Relaxed crystal structures

CsBiMoSe5 (P4/nmm), relaxed in r2SCAN:
{"group": "P4/nmm", "origin": 2, "cell": {"a": 4.463, "c": 23.825}, "sites": [["Cs", "2c", 0.25, 0.25, 0.2159], ["Bi", "2c", 0.25, 0.25, 0.4225], ["Mo", "2a", 0.75, 0.25, 0], ["Se", "2b", 0.75, 0.25, 0.5], ["Se", "2c", 0.25, 0.25, 0.0629], ["Se", "2c", 0.25, 0.25, 0.6226], ["Se", "2c", 0.25, 0.25, 0.7206], ["Se", "2c", 0.25, 0.25, 0.9351]]}

CsBiMoSe5 (Pmna), relaxed in r2SCAN:
{"group": "Pmna", "cell": {"a": 14.819, "b": 7.265, "c": 13.071}, "sites": [["Cs", "4h", 0, 0.4749, 0.2537], ["Bi", "4e", 0.1279, 0, 0], ["Mo", "4g", 0.25, 0.1461, 0.25], ["Se", "4h", 0, 0.2661, 0.0064], ["Se", "8i", 0.2658, 0.3242, 0.1059], ["Se", "8i", 0.1225, 0.9613, 0.2262]]}

CsBiMoSe5 (P1), relaxed in r2SCAN:
{"group": "P1", "cell": {"a": 8.61, "b": 8.992, "c": 28.639, "alpha": 88.25, "beta": 91.9, "gamma": 80.68}, "sites": [["Mo", "1a", 0, 0, 0], ["Mo", "1a", 0.375, 0.875, -0.0002], ["Mo", "1a", 0.7502, 0.75, -0.0001], ["Mo", "1a", 0.1255, 0.6249, -0.0004], ["Mo", "1a", 0.5004, 0.4999, 0], ["Mo", "1a", 0.8748, 0.3751, 0], ["Mo", "1a", 0.2497, 0.2504, -0.0002], ["Mo", "1a", 0.625, 0.1251, -0.0003], ["Se", "1a", 0.0486, 0.2003, 0.0578], ["Se", "1a", 0.4235, 0.0752, 0.0575], ["Se", "1a", 0.7985, 0.9501, 0.0577], ["Se", "1a", 0.1739, 0.8247, 0.0576], ["Se", "1a", 0.5487, 0.7002, 0.0577], ["Se", "1a", 0.9247, 0.5753, 0.0574], ["Se", "1a", 0.2986, 0.4502, 0.0577], ["Se", "1a", 0.6733, 0.3246, 0.0576], ["Se", "1a", 0.0329, 0.2135, 0.9423], ["Se", "1a", 0.4082, 0.0889, 0.942], ["Se", "1a", 0.7838, 0.9635, 0.9421], ["Se", "1a", 0.1585, 0.8389, 0.942], ["Se", "1a", 0.5339, 0.7134, 0.9421], ["Se", "1a", 0.9084, 0.5884, 0.942], ["Se", "1a", 0.2849, 0.4635, 0.9422], ["Se", "1a", 0.6587, 0.3388, 0.942], ["Se", "1a", -0.0372, -0.0736, 0.5004], ["Se", "1a", 0.4611, -0.0733, 0.5004], ["Bi", "1a", 0.0511, 0.6026, 0.525], ["Bi", "1a", 0.5474, 0.6046, 0.5254], ["Bi", "1a", 0.8713, 0.2509, 0.4757], ["Bi", "1a", 0.3749, 0.2488, 0.4754], ["Se", "1a", 0.1294, 0.2854, 0.5442], ["Se", "1a", 0.6276, 0.2863, 0.5448], ["Se", "1a", 0.7936, 0.5676, 0.4565], ["Se", "1a", 0.295, 0.567, 0.4559], ["Bi", "1a", 0.2289, -0.0462, 0.5846], ["Bi", "1a", 0.7252, -0.0441, 0.5839], ["Bi", "1a", 0.6925, 0.8996, 0.4157], ["Bi", "1a", 0.1961, 0.8976, 0.4171], ["Se", "1a", 0.2934, 0.6423, 0.5948], ["Se", "1a", 0.7919, 0.6429, 0.5976], ["Se", "1a", 0.6293, 0.211, 0.4059], ["Se", "1a", 0.1307, 0.2105, 0.4032], ["Se", "1a", 0.4721, 0.0023, 0.6489], ["Se", "1a", 0.9712, 0.0046, 0.6446], ["Se", "1a", 0.4511, 0.8509, 0.3517], ["Se", "1a", -0.049, 0.8491, 0.3561], ["Cs", "1a", 0.5809, 0.378, 0.6664], ["Cs", "1a", 1.0964, 0.3692, 0.6637], ["Cs", "1a", 0.8267, 0.4842, 0.3369], ["Cs", "1a", 0.3423, 0.4753, 0.3344], ["Cs", "1a", 0.2822, 1.0069, 0.7711], ["Cs", "1a", 0.8127, 0.7754, 0.7262], ["Cs", "1a", 0.6412, -0.1534, 0.23], ["Cs", "1a", 0.1103, 0.0779, 0.2746], ["Se", "1a", 0.8817, 0.1802, 0.7483], ["Se", "1a", -0.1343, 0.3851, 0.7975], ["Se", "1a", 0.1133, 0.3913, 0.8345], ["Se", "1a", 0.3133, 0.4148, 0.7806], ["Se", "1a", 0.2637, 0.6338, 0.7336], ["Se", "1a", 0.0417, 0.6731, 0.2525], ["Se", "1a", 1.058, 0.4679, 0.2035], ["Se", "1a", 0.8107, 0.4617, 0.1661], ["Se", "1a", 0.6104, 0.4388, 0.2199], ["Se", "1a", 0.6593, 0.22, 0.2669]]}

CsBiMoSe5 (P1), relaxed in r2SCAN:
{"group": "P1", "cell": {"a": 8.745, "b": 8.886, "c": 28.031, "alpha": 84.54, "beta": 98.18, "gamma": 81.55}, "sites": [["Mo", "1a", 0, 0, 0], ["Mo", "1a", 0.3747, 0.8741, 0], ["Mo", "1a", 0.7491, 0.7494, -0.0002], ["Mo", "1a", 0.1253, 0.6232, 0.0003], ["Mo", "1a", 0.5, 0.4988, -0.0005], ["Mo", "1a", 0.874, 0.3732, -0.0001], ["Mo", "1a", 0.2486, 0.2501, 0.0001], ["Mo", "1a", 0.6242, 0.1253, 0.0003], ["Se", "1a", 0.0713, 0.1852, 0.0602], ["Se", "1a", 0.446, 0.0599, 0.0599], ["Se", "1a", 0.8218, 0.9348, 0.0598], ["Se", "1a", 0.1967, 0.8093, 0.0598], ["Se", "1a", 0.5716, 0.684, 0.0596], ["Se", "1a", 0.9454, 0.5594, 0.0595], ["Se", "1a", 0.323, 0.4346, 0.0598], ["Se", "1a", 0.6962, 0.3103, 0.06], ["Se", "1a", 0.0095, 0.2304, 0.9397], ["Se", "1a", 0.3849, 0.1052, 0.9403], ["Se", "1a", 0.7601, 0.9804, 0.9404], ["Se", "1a", 0.1353, 0.8541, 0.9402], ["Se", "1a", 0.5105, 0.7298, 0.9398], ["Se", "1a", 0.8857, 0.6036, 0.9401], ["Se", "1a", 0.2597, 0.4794, 0.9397], ["Se", "1a", 0.6359, 0.354, 0.9396], ["Se", "1a", 0.0232, 0.0453, 0.3095], ["Se", "1a", 0.529, 1.0278, 0.3024], ["Bi", "1a", 0.0149, 0.7235, 0.3367], ["Bi", "1a", 0.5163, 0.7195, 0.3323], ["Bi", "1a", 0.8315, 0.341, 0.2986], ["Bi", "1a", 0.3272, 0.3115, 0.2947], ["Se", "1a", 0.0524, 0.3949, 0.3678], ["Se", "1a", 0.5919, 0.3765, 0.357], ["Se", "1a", 0.734, 0.6803, 0.2709], ["Se", "1a", 0.2166, 0.662, 0.2759], ["Se", "1a", 0.4745, 0.5982, 0.46], ["Se", "1a", 0.6707, 0.7281, 0.4346], ["Se", "1a", 0.4343, 0.3865, 0.2065], ["Se", "1a", 0.061, 0.2657, 0.2201], ["Se", "1a", 0.2272, 0.7487, 0.4313], ["Se", "1a", 1.1718, 0.4315, 0.1652], ["Cs", "1a", 0.8797, 0.0688, 0.4261], ["Cs", "1a", 0.3883, 0.0985, 0.4235], ["Cs", "1a", -0.2452, 1.0382, 0.2008], ["Cs", "1a", 0.3038, 0.946, 0.1912], ["Se", "1a", 0.1156, 0.7309, 0.6824], ["Se", "1a", 0.6031, 0.7563, 0.6858], ["Bi", "1a", 0.3363, 0.4316, 0.693], ["Bi", "1a", 0.8157, 0.4791, 0.6991], ["Bi", "1a", 0.1345, 0.0777, 0.6512], ["Bi", "1a", 0.6433, 0.056, 0.6583], ["Se", "1a", 0.426, 0.1041, 0.7194], ["Se", "1a", 0.9452, 0.1296, 0.7153], ["Se", "1a", 0.1066, 0.3841, 0.6216], ["Se", "1a", 0.5527, 0.4006, 0.6323], ["Se", "1a", 0.7904, 0.5145, 0.838], ["Se", "1a", 0.059, 0.6062, 0.7555], ["Se", "1a", -0.0749, 0.0278, 0.5627], ["Se", "1a", 0.6791, 0.18, 0.5322], ["Se", "1a", 0.6849, 0.3744, 0.7774], ["Se", "1a", 0.4859, 0.049, 0.5585], ["Cs", "1a", 0.4091, 0.7353, 0.792], ["Cs", "1a", 0.8229, 0.913, 0.8073], ["Cs", "1a", 0.273, 0.7112, 0.564], ["Cs", "1a", 0.7619, 0.6708, 0.5671]]}

CsBiSe3 (P1), no spin, relaxed in r2SCAN:
{"group": "P1", "cell": {"a": 8.273, "b": 9.163, "c": 10.432, "alpha": 93.19, "beta": 77.11, "gamma": 77.15}, "sites": [["Se", "1a", 0.03, 0.01, 0.014], ["Se", "1a", 0.5252, 1.0087, 1.0018], ["Bi", "1a", -0.034, 0.7289, 0.0716], ["Bi", "1a", 0.4716, 0.7261, 0.0651], ["Bi", "1a", 0.859, 0.2887, 0.9537], ["Bi", "1a", 0.3563, 0.3053, 0.956], ["Se", "1a", 0.0257, 0.3951, 0.129], ["Se", "1a", 0.5177, 0.3937, 0.1339], ["Se", "1a", 0.7764, 0.623, 0.8937], ["Se", "1a", 0.2848, 0.6278, 0.8918], ["Se", "1a", 0.0762, 0.7765, 0.3288], ["Se", "1a", 0.6177, 0.8095, 0.3147], ["Se", "1a", 0.683, 0.215, 0.7122], ["Se", "1a", 0.1337, 0.2459, 0.6903], ["Se", "1a", 0.8299, 0.6917, 0.4216], ["Se", "1a", -0.1064, 0.3349, 0.6031], ["Cs", "1a", 0.7484, 0.1589, 0.3378], ["Cs", "1a", 0.246, 0.1376, 0.3209], ["Cs", "1a", -0.0102, 0.8628, 0.6925], ["Cs", "1a", 0.4677, 0.888, 0.6924]]}

CsBiMoSe5 (P1), relaxed in r2SCAN:
{"group": "P1", "cell": {"a": 8.641, "b": 8.969, "c": 27.252, "alpha": 84.23, "beta": 92.11, "gamma": 80.61}, "sites": [["Mo", "1a", 0, 0, 0], ["Mo", "1a", 0.3749, 0.8763, 0.0003], ["Mo", "1a", 0.7502, 0.7518, 0], ["Mo", "1a", 0.1262, 0.6264, 0.0005], ["Mo", "1a", 0.5023, 0.5012, -0.0003], ["Mo", "1a", 0.8759, 0.3754, 0], ["Mo", "1a", 0.2511, 0.2495, 0], ["Mo", "1a", 0.6257, 0.125, 0.0003], ["Se", "1a", 0.0526, 0.1866, 0.0611], ["Se", "1a", 0.4275, 0.0622, 0.0614], ["Se", "1a", 0.8022, 0.9372, 0.0613], ["Se", "1a", 0.1769, 0.8132, 0.0615], ["Se", "1a", 0.5518, 0.6881, 0.0608], ["Se", "1a", 0.9271, 0.5623, 0.0611], ["Se", "1a", 0.3043, 0.4362, 0.0606], ["Se", "1a", 0.6781, 0.312, 0.061], ["Se", "1a", 0.0313, 0.2267, 0.939], ["Se", "1a", 0.4069, 0.1022, 0.9389], ["Se", "1a", 0.7812, 0.9782, 0.9386], ["Se", "1a", 0.1562, 0.8525, 0.939], ["Se", "1a", 0.531, 0.7292, 0.9388], ["Se", "1a", 0.9067, 0.6036, 0.9393], ["Se", "1a", 0.2822, 0.4783, 0.9394], ["Se", "1a", 0.6571, 0.3523, 0.9388], ["Se", "1a", 0.8681, 0.9323, 0.3632], ["Se", "1a", 0.3863, 0.9289, 0.3622], ["Bi", "1a", -0.0258, 0.5991, 0.3881], ["Bi", "1a", 0.4696, 0.6023, 0.3864], ["Bi", "1a", 0.7853, 0.2593, 0.3329], ["Bi", "1a", 0.2849, 0.2576, 0.3327], ["Se", "1a", 0.043, 0.2791, 0.4065], ["Se", "1a", 0.5431, 0.277, 0.4044], ["Se", "1a", 0.7109, 0.5837, 0.3145], ["Se", "1a", 0.2126, 0.5814, 0.3149], ["Bi", "1a", 0.1488, 0.9382, 0.4531], ["Bi", "1a", 0.6517, 0.9381, 0.4454], ["Bi", "1a", 0.6091, 0.9197, 0.2716], ["Bi", "1a", 0.1112, 0.9212, 0.2683], ["Se", "1a", 0.2206, 0.6234, 0.4612], ["Se", "1a", 0.7205, 0.6209, 0.4628], ["Se", "1a", 0.534, 0.2384, 0.2584], ["Se", "1a", 0.0355, 0.2384, 0.2574], ["Se", "1a", 0.3868, -0.0273, 0.5188], ["Se", "1a", 0.8932, -0.0257, 0.5161], ["Se", "1a", 0.3624, 0.8812, 0.2059], ["Se", "1a", 0.8675, 0.8775, 0.2063], ["Cs", "1a", 0.5511, 0.3138, 0.5292], ["Cs", "1a", 0.0657, 0.3432, 0.5363], ["Cs", "1a", 0.7106, 0.5243, 0.1892], ["Cs", "1a", 0.202, 0.5362, 0.188], ["Cs", "1a", 0.1447, -0.0772, 0.6325], ["Cs", "1a", 0.686, 0.7002, 0.5943], ["Cs", "1a", 0.6409, 0.2209, 0.7546], ["Cs", "1a", 0.063, 0.4779, 0.8171], ["Se", "1a", 0.8134, 0.2484, 0.635], ["Se", "1a", 0.9363, 0.3951, 0.6847], ["Se", "1a", 0.178, 0.2515, 0.7161], ["Se", "1a", 0.3486, 0.2803, 0.6485], ["Se", "1a", 0.32, 0.5339, 0.6174], ["Se", "1a", 0.025, 0.0858, 0.8179], ["Se", "1a", 0.0694, 0.8682, 0.779], ["Se", "1a", 0.8417, 0.8194, 0.7327], ["Se", "1a", 0.621, 0.7832, 0.7789], ["Se", "1a", 0.6427, 0.5508, 0.8266]]}

CsBiMoSe5 (P1), relaxed in r2SCAN:
{"group": "P1", "cell": {"a": 8.574, "b": 9.005, "c": 37.454, "alpha": 84.84, "beta": 89.38, "gamma": 80.96}, "sites": [["Mo", "1a", 0, 0, 0], ["Mo", "1a", 0.3745, 0.8753, 0.0002], ["Mo", "1a", 0.7499, 0.7495, -0.0002], ["Mo", "1a", 0.125, 0.6251, 0], ["Mo", "1a", 0.4994, 0.4992, -0.0002], ["Mo", "1a", 0.8741, 0.3745, 0], ["Mo", "1a", 0.2493, 0.2503, -0.0001], ["Mo", "1a", 0.6243, 0.1252, 0.0003], ["Se", "1a", 0.0411, 0.1902, 0.0443], ["Se", "1a", 0.4153, 0.0658, 0.0445], ["Se", "1a", 0.7914, 0.9403, 0.0442], ["Se", "1a", 0.1659, 0.8151, 0.0445], ["Se", "1a", 0.5405, 0.6891, 0.044], ["Se", "1a", 0.9168, 0.5641, 0.0441], ["Se", "1a", 0.291, 0.44, 0.0443], ["Se", "1a", 0.6656, 0.3154, 0.0445], ["Se", "1a", 0.0394, 0.2235, 0.9555], ["Se", "1a", 0.415, 0.0984, 0.9558], ["Se", "1a", 0.7895, 0.9737, 0.9557], ["Se", "1a", 0.1654, 0.8486, 0.9558], ["Se", "1a", 0.5394, 0.7237, 0.9556], ["Se", "1a", 0.9148, 0.5981, 0.9555], ["Se", "1a", 0.2892, 0.4738, 0.9554], ["Se", "1a", 0.6646, 0.3475, 0.9557], ["Bi", "1a", 0.0026, -0.0655, 0.4919], ["Bi", "1a", 0.5085, -0.0654, 0.4919], ["Se", "1a", 0.0894, 0.6114, 0.5104], ["Se", "1a", 0.5872, 0.6125, 0.5103], ["Se", "1a", 0.9233, 0.2571, 0.4732], ["Se", "1a", 0.4212, 0.2581, 0.4732], ["Bi", "1a", 0.1708, 0.2791, 0.5296], ["Bi", "1a", 0.6719, 0.2783, 0.5319], ["Bi", "1a", 0.8362, 0.5941, 0.4511], ["Bi", "1a", 0.3401, 0.5913, 0.4527], ["Se", "1a", 0.244, -0.0349, 0.545], ["Se", "1a", 0.7475, -0.0338, 0.546], ["Se", "1a", 0.7628, 0.9059, 0.438], ["Se", "1a", 0.2671, 0.9054, 0.439], ["Bi", "1a", 0.346, 0.622, 0.5785], ["Bi", "1a", 0.8426, 0.6296, 0.5788], ["Bi", "1a", 0.6633, 0.2473, 0.4029], ["Bi", "1a", 0.1629, 0.2491, 0.4055], ["Se", "1a", 0.4084, 0.3064, 0.5825], ["Se", "1a", 0.9051, 0.3124, 0.5825], ["Se", "1a", 0.6033, 0.5612, 0.4005], ["Se", "1a", 0.1016, 0.564, 0.4007], ["Se", "1a", 0.5851, 0.6523, 0.6251], ["Se", "1a", 0.0874, 0.6413, 0.6249], ["Se", "1a", 0.4157, 0.2364, 0.3571], ["Se", "1a", 0.9273, 0.2184, 0.3586], ["Cs", "1a", 0.6576, 0.254, 0.6678], ["Cs", "1a", 0.1895, 0.0226, 0.6407], ["Cs", "1a", 0.9457, 0.6077, 0.7199], ["Cs", "1a", 0.8588, 0.1685, 0.8232], ["Cs", "1a", 0.3754, 0.7105, 0.8103], ["Mo", "1a", 0.2798, 0.176, 0.7415], ["Se", "1a", 0.4437, -0.013, 0.7148], ["Se", "1a", 0.3618, 0.4072, 0.7262], ["Se", "1a", 1.0178, 0.185, 0.7223], ["Se", "1a", 0.2998, 0.1214, 0.8022], ["Mo", "1a", 0.8823, 0.6663, 0.8328], ["Se", "1a", 0.7503, 0.8296, 0.7873], ["Se", "1a", 0.0651, 0.4892, 0.8073], ["Se", "1a", 0.0137, 0.8016, 0.8687], ["Se", "1a", 0.7074, 0.5397, 0.8661], ["Cs", "1a", 0.3144, 0.8535, 0.3435], ["Cs", "1a", 0.6598, 0.21, 0.2675], ["Cs", "1a", 0.0832, 0.5099, 0.2954], ["Cs", "1a", 0.1874, 1.002, 0.1799], ["Cs", "1a", 0.749, 0.7014, 0.1299], ["Se", "1a", 0.0089, 0.9377, 0.2752], ["Se", "1a", 0.9229, 0.7986, 0.2318], ["Se", "1a", 0.6656, 0.8986, 0.2105], ["Se", "1a", 0.4735, 0.8407, 0.256], ["Se", "1a", 0.4953, 0.5925, 0.2813], ["Se", "1a", 0.7937, 0.0876, 0.143], ["Se", "1a", 0.7243, 0.3197, 0.1643], ["Se", "1a", -0.082, 0.402, 0.2023], ["Se", "1a", 0.1711, 0.433, 0.1787], ["Se", "1a", 0.1738, 0.6382, 0.1374]]}

CsBiMoSe5 (P1), relaxed in r2SCAN:
{"group": "P1", "cell": {"a": 8.743, "b": 11.533, "c": 27.314, "alpha": 93.07, "beta": 89.59, "gamma": 69.78}, "sites": [["Mo", "1a", 0, 0, 0], ["Mo", "1a", 0.3996, 0.9008, 0.0003], ["Mo", "1a", 0.7999, 0.8007, 0.0003], ["Mo", "1a", 0.1998, 0.7006, 0.0004], ["Mo", "1a", 0.6001, 0.6005, 0], ["Mo", "1a", -0.0004, 0.5005, 0.0004], ["Mo", "1a", 0.4002, 0.4005, 0.0001], ["Mo", "1a", 0.8003, 0.3006, 0.0002], ["Mo", "1a", 0.2001, 0.2003, 0.0002], ["Mo", "1a", 0.5994, 0.1011, 0.0008], ["Se", "1a", -0.0048, 0.1749, 0.0607], ["Se", "1a", 0.3943, 0.076, 0.0614], ["Se", "1a", 0.7953, 0.9761, 0.0613], ["Se", "1a", 0.1948, 0.876, 0.0611], ["Se", "1a", 0.5948, 0.7755, 0.061], ["Se", "1a", -0.0049, 0.6756, 0.0612], ["Se", "1a", 0.3957, 0.5756, 0.061], ["Se", "1a", 0.7946, 0.4758, 0.061], ["Se", "1a", 0.1955, 0.3756, 0.061], ["Se", "1a", 0.5956, 0.2767, 0.0612], ["Se", "1a", 0.0065, 0.157, 0.9392], ["Se", "1a", 0.4069, 0.0574, 0.9395], ["Se", "1a", 0.8051, 0.9581, 0.9398], ["Se", "1a", 0.2063, 0.8568, 0.9394], ["Se", "1a", 0.6061, 0.7579, 0.9394], ["Se", "1a", 0.0062, 0.6575, 0.9396], ["Se", "1a", 0.4058, 0.5576, 0.9393], ["Se", "1a", 0.8066, 0.4574, 0.9392], ["Se", "1a", 0.2059, 0.3576, 0.9394], ["Se", "1a", 0.6064, 0.257, 0.9395], ["Bi", "1a", -0.0852, 0.0368, 0.4938], ["Bi", "1a", 0.3928, 0.071, 0.5012], ["Bi", "1a", 0.8075, 0.7343, 0.5389], ["Bi", "1a", 0.3174, 0.721, 0.5398], ["Bi", "1a", -0.0168, 0.3757, 0.4571], ["Bi", "1a", 0.4776, 0.3902, 0.4564], ["Bi", "1a", 0.2278, 0.4021, 0.602], ["Bi", "1a", 0.7114, 0.4222, 0.6087], ["Bi", "1a", 0.5766, 0.6928, 0.388], ["Bi", "1a", 0.0748, 0.7027, 0.3915], ["Se", "1a", 0.1697, 0.5546, 0.4969], ["Se", "1a", 0.6309, 0.5561, 0.4985], ["Se", "1a", 0.0934, 0.211, 0.5465], ["Se", "1a", 0.5503, 0.2263, 0.5434], ["Se", "1a", 0.7493, 0.8923, 0.4488], ["Se", "1a", 0.2192, 0.8917, 0.4521], ["Se", "1a", -0.0168, 0.8748, 0.5796], ["Se", "1a", 0.5016, 0.8856, 0.579], ["Se", "1a", 0.824, 0.2244, 0.4179], ["Se", "1a", 0.2918, 0.2351, 0.4152], ["Se", "1a", -0.1066, 0.5792, 0.6208], ["Se", "1a", 0.3928, 0.5859, 0.629], ["Se", "1a", -0.0995, 0.5293, 0.375], ["Se", "1a", 0.4075, 0.5279, 0.3665], ["Se", "1a", 0.2581, 0.3089, 0.6871], ["Se", "1a", 0.7564, 0.3389, 0.6967], ["Se", "1a", 0.5496, 0.7916, 0.304], ["Se", "1a", 0.0351, 0.7835, 0.3031], ["Cs", "1a", 0.1373, 1.0594, 0.66], ["Cs", "1a", 0.618, 0.7437, 0.7141], ["Cs", "1a", 0.0064, 0.278, 0.8004], ["Cs", "1a", 0.6457, 0.0795, 0.6607], ["Cs", "1a", 0.3778, 0.5035, 0.7643], ["Cs", "1a", 0.6572, 0.0492, 0.3374], ["Cs", "1a", 0.1619, 0.0334, 0.3334], ["Cs", "1a", 0.7932, 0.8381, 0.1963], ["Cs", "1a", 0.405, 0.6039, 0.2308], ["Cs", "1a", 0.1819, 0.3696, 0.2835], ["Se", "1a", 0.9348, 0.5961, 0.792], ["Se", "1a", 0.8243, 0.7902, 0.8304], ["Se", "1a", 0.8765, 0.9301, 0.7774], ["Se", "1a", 0.1634, 0.8455, 0.7619], ["Se", "1a", 0.3243, 0.9247, 0.8151], ["Se", "1a", 0.4001, 0.0622, 0.7698], ["Se", "1a", 0.4825, 0.2004, 0.1836], ["Se", "1a", -0.1558, 0.5243, 0.2138], ["Se", "1a", -0.028, 0.3403, 0.1692], ["Se", "1a", 0.9341, 0.1839, 0.2174], ["Se", "1a", 0.653, 0.2654, 0.2388], ["Se", "1a", 0.4001, 1.059, 0.2243]]}

CsBiMoSe5 (P3), relaxed in r2SCAN:
{"group": "P3", "cell": {"a": 12.318, "c": 7.753}, "sites": [["Mo", "3d", 0.1474, 0.1078, 0], ["Se", "1a", 0, 0, 0.2453], ["Se", "3d", 0.0688, 0.2742, 0.0245], ["Se", "3d", 0.0461, 0.1729, 0.7657], ["Se", "3d", 0.299, 0.1966, 0.2719], ["Se", "3d", 0.3528, 0.2768, 0.8326], ["Bi", "3d", 0.5, 0.3765, 0.1137], ["Se", "1c", "2/3", "1/3", 0.3598], ["Se", "1c", "2/3", "1/3", 0.9138], ["Cs", "3d", 0.6259, 0.546, 0.6132]]}

CsBiMoSe5 (P1), relaxed in r2SCAN:
{"group": "P1", "cell": {"a": 8.644, "b": 8.976, "c": 29.142, "alpha": 78.36, "beta": 86.64, "gamma": 80.83}, "sites": [["Mo", "1a", 0, 0, 0], ["Mo", "1a", 0.3752, 0.8763, -0.0001], ["Mo", "1a", 0.7498, 0.7519, -0.0001], ["Mo", "1a", 0.1256, 0.6265, 0], ["Mo", "1a", 0.5006, 0.5019, 0], ["Mo", "1a", 0.8752, 0.3762, 0], ["Mo", "1a", 0.251, 0.2509, 0.0001], ["Mo", "1a", 0.6253, 0.1259, -0.0001], ["Se", "1a", 0.0365, 0.1704, 0.0578], ["Se", "1a", 0.4115, 0.0457, 0.0579], ["Se", "1a", 0.7857, 0.9209, 0.0579], ["Se", "1a", 0.1615, 0.7958, 0.058], ["Se", "1a", 0.5362, 0.6716, 0.0579], ["Se", "1a", 0.9112, 0.5471, 0.0575], ["Se", "1a", 0.2865, 0.4213, 0.0579], ["Se", "1a", 0.6608, 0.296, 0.0576], ["Se", "1a", 0.0467, 0.2439, 0.9425], ["Se", "1a", 0.4218, 0.1201, 0.942], ["Se", "1a", 0.7966, 0.9955, 0.9419], ["Se", "1a", 0.1719, 0.8702, 0.942], ["Se", "1a", 0.5465, 0.7458, 0.942], ["Se", "1a", 0.9217, 0.6205, 0.9421], ["Se", "1a", 0.2972, 0.4953, 0.9423], ["Se", "1a", 0.6719, 0.3703, 0.9421], ["Se", "1a", 0.9777, 0.894, 0.4993], ["Se", "1a", 0.4772, 0.8942, 0.4993], ["Bi", "1a", 0.0661, 0.5539, 0.5254], ["Bi", "1a", 0.5627, 0.5576, 0.5257], ["Bi", "1a", 0.8884, 0.2345, 0.4731], ["Bi", "1a", 0.3917, 0.2308, 0.4729], ["Se", "1a", 0.1289, 0.2289, 0.5429], ["Se", "1a", 0.6339, 0.2306, 0.5422], ["Se", "1a", 0.8258, 0.5593, 0.4557], ["Se", "1a", 0.3206, 0.5577, 0.4564], ["Bi", "1a", 0.223, 0.8766, 0.5829], ["Bi", "1a", 0.7257, 0.8812, 0.5809], ["Bi", "1a", 0.7316, 0.9119, 0.4155], ["Bi", "1a", 0.2286, 0.9071, 0.4178], ["Se", "1a", 0.297, 0.5577, 0.5955], ["Se", "1a", 0.788, 0.559, 0.5971], ["Se", "1a", 0.6577, 0.2306, 0.403], ["Se", "1a", 0.1665, 0.2293, 0.4014], ["Se", "1a", 0.4516, -0.0897, 0.6424], ["Se", "1a", 0.9527, -0.1092, 0.6452], ["Se", "1a", 0.5034, 0.8778, 0.3561], ["Se", "1a", 1.0018, 0.8975, 0.3533], ["Cs", "1a", 0.6494, 0.2108, 0.6668], ["Cs", "1a", 0.1291, 0.2378, 0.6675], ["Cs", "1a", 0.8256, 0.5505, 0.3311], ["Cs", "1a", 0.3052, 0.5776, 0.3318], ["Cs", "1a", 1.112, 0.4826, 0.823], ["Cs", "1a", 0.6967, 0.6391, 0.7186], ["Cs", "1a", 0.8435, 0.304, 0.1759], ["Cs", "1a", 0.2581, 0.1492, 0.2802], ["Se", "1a", 0.8585, 0.2685, 0.7773], ["Se", "1a", 0.0253, 0.0811, 0.8262], ["Se", "1a", 0.2651, 0.0157, 0.7855], ["Se", "1a", 0.4437, 0.1851, 0.7922], ["Se", "1a", 0.3795, 0.41, 0.7358], ["Se", "1a", 0.0965, 0.5198, 0.2212], ["Se", "1a", 0.9295, 0.7075, 0.1724], ["Se", "1a", 0.6895, 0.7728, 0.2131], ["Se", "1a", 0.5111, 0.6035, 0.2062], ["Se", "1a", 0.5749, 0.3787, 0.2627]]}

CsBiSe3 (P-1), no spin, relaxed in r2SCAN:
{"group": "P-1", "cell": {"a": 8.352, "b": 9.316, "c": 19.954, "alpha": 75.03, "beta": 89.24, "gamma": 76.83}, "sites": [["Se", "1a", 0, 0, 0], ["Se", "1d", 0.5, 0, 0], ["Bi", "2i", 0.5834, 0.6585, 0.0389], ["Bi", "2i", 0.0818, 0.66, 0.0376], ["Se", "2i", 0.6677, 0.3307, 0.0665], ["Se", "2i", 0.1651, 0.3303, 0.0651], ["Bi", "2i", 0.7557, 0.9696, 0.1254], ["Bi", "2i", 0.2531, 0.9702, 0.1243], ["Se", "2i", 0.8289, 0.6543, 0.1435], ["Se", "2i", 0.3331, 0.6506, 0.1472], ["Se", "2i", 0.0028, 0.9715, 0.2218], ["Se", "2i", 0.4966, 0.9844, 0.2162], ["Cs", "2i", 0.1371, 0.3242, 0.2421], ["Cs", "2i", 0.6642, 0.3142, 0.246], ["Cs", "2i", 0.8475, 0.8416, 0.4087], ["Cs", "2i", 0.3762, 0.6759, 0.3344], ["Se", "2i", 0.4444, 0.0876, 0.3674], ["Se", "2i", 0.4479, 0.2419, 0.4429], ["Se", "2i", 0.7065, 0.1592, 0.5047], ["Se", "2i", 0.906, 0.2313, 0.4214], ["Se", "2i", 0.8436, 0.4899, 0.3637]]}

CsBiMoSe5 (P21), relaxed in r2SCAN:
{"group": "P2_1", "cell": {"a": 6.611, "b": 5.789, "c": 26.799, "beta": 84.03}, "sites": [["Cs", "2a", -0.0773, -0.0607, 0.3096], ["Cs", "2a", 0.4928, 0.5, 0.821], ["Bi", "2a", -0.0564, 0.4801, 0.1209], ["Bi", "2a", 0.2193, 0.9832, 0.0225], ["Mo", "2a", 0.126, 0.3528, 0.4994], ["Mo", "2a", 0.3755, 0.8522, 0.5004], ["Se", "2a", 0.1532, 0.9647, 0.7717], ["Se", "2a", -0.099, 0.5208, 0.4378], ["Se", "2a", 0.0382, 0.9858, 0.1217], ["Se", "2a", 0.3497, 0.5191, 0.5617], ["Se", "2a", 0.1545, 0.4836, 0.0117], ["Se", "2a", 0.1513, 0.0185, 0.4382], ["Se", "2a", 0.4175, 0.9868, 0.9118], ["Se", "2a", 0.5793, -0.3193, 0.6862], ["Se", "2a", 0.493, 1.0122, 0.7324], ["Se", "2a", 0.5983, 0.0207, 0.5625]]}
